Relaxed point defects in MgIn2O4 (P4122)

Each is one defect in a periodic cell, named by the atoms that it adds and removes. Nearby atoms may have rearranged, and its site needn't be the most stable one. Unless it was free, the lattice is the bulk crystal's, which may come from another functional.

One O vacancy (In32Mg16O63), relaxed in r2SCAN:
111
Lattice="-12.5555 0 0 0 -12.5555 0 6.2777 6.2777 8.8832" pbc="T T T"
In -3.147 -11.063 0.022
Mg 0.002 -11.061 0.004
In -9.407 -11.041 0.018
O -1.538 -9.573 0.05
In -9.415 -4.796 0
Mg 0.002 -4.796 0.001
O -1.539 -3.296 0.045
O -7.752 -9.599 0.079
O -7.801 -6.202 0.131
O -1.529 -6.19 0.126
O -7.813 -3.293 0.061
O -1.53 0.09 0.126
O -7.762 0.112 0.173
In -10.964 -7.842 1.135
In -4.702 -7.844 1.106
In -11.031 -1.575 1.094
In -4.734 -1.551 1.105
O -0.077 -11.027 2.093
O -6.358 -4.76 2.092
O -0.093 -4.745 2.094
O -3.022 -11.005 2.184
In -1.507 -9.429 2.231
Mg -7.757 -6.306 2.219
Mg -1.485 -6.286 2.213
O -9.259 -4.775 2.174
O -2.986 -4.744 2.169
In -7.77 -3.174 2.234
In -1.507 -3.134 2.214
Mg -7.903 -0.115 2.214
Mg -1.511 0.014 2.222
O -9.201 1.512 2.193
In -7.636 -9.486 2.272
O -9.201 -7.891 2.265
O -2.975 -7.806 2.264
O -0.079 -7.817 2.343
O -9.3 -1.589 2.268
O -6.398 -1.508 2.333
O -2.998 -1.533 2.251
O -0.104 -1.524 2.344
O -6.335 -7.79 2.363
In -4.962 1.604 3.191
In -4.714 -4.715 3.334
In 1.556 -4.726 3.324
In 1.571 1.555 3.33
O -7.794 -6.367 4.32
O -1.526 -6.371 4.301
O -7.824 -0.089 4.289
O -1.519 -0.082 4.308
O -7.797 -9.26 4.43
O -1.518 -9.253 4.399
In -9.398 -7.786 4.43
In -3.138 -7.78 4.446
Mg 0.004 -7.772 4.435
O -7.813 -2.989 4.397
O -1.561 -2.962 4.38
Mg -6.271 -1.468 4.435
Mg -0.012 -1.487 4.435
In -3.163 -1.442 4.423
O 1.546 -9.27 4.486
O -4.724 -9.247 4.509
Mg -6.251 -7.752 4.468
O 1.545 -6.382 4.549
O -4.745 -2.971 4.482
O 1.529 -2.99 4.482
In 3.131 -1.511 4.454
O -4.764 -0.043 4.543
O -4.729 -6.344 4.592
O 1.532 -0.094 4.565
In -1.585 -4.708 5.504
In -1.578 1.564 5.54
In -7.825 -4.725 5.565
In -7.829 1.543 5.561
O 0.092 -7.799 6.538
O -6.189 -1.521 6.526
O 0.087 -1.538 6.532
O -6.176 -7.791 6.559
O -3.274 -7.801 6.638
O 2.984 -7.816 6.611
Mg 1.512 -6.286 6.633
In 1.505 -3.137 6.647
O -3.284 -1.532 6.612
O 2.99 -1.539 6.62
Mg -4.786 0.012 6.647
Mg -4.768 -6.272 6.68
O 0.092 -4.756 6.71
O -3.27 -4.726 6.732
O 2.988 -4.744 6.719
In -4.777 -3.128 6.658
Mg 1.482 0.001 6.659
O -3.288 1.532 6.725
O 2.981 1.53 6.707
In -4.779 3.134 6.651
In 1.489 3.134 6.658
O -6.175 -4.741 6.8
O -6.192 1.523 6.803
O 0.078 1.528 6.784
In -1.554 -1.57 7.779
In 4.732 -1.562 7.779
In -1.545 4.722 7.789
In 4.717 4.717 7.772
Mg -0.017 -4.787 8.703
O 1.528 0.081 8.75
O -4.726 -6.179 8.775
O 1.493 -6.172 8.751
O -4.722 -3.289 8.84
O 1.5 -3.309 8.825
O -4.745 0.074 8.765
O -4.744 2.972 8.829
O 1.53 2.987 8.833
Mg 0 1.483 8.879
In 3.136 1.49 8.881
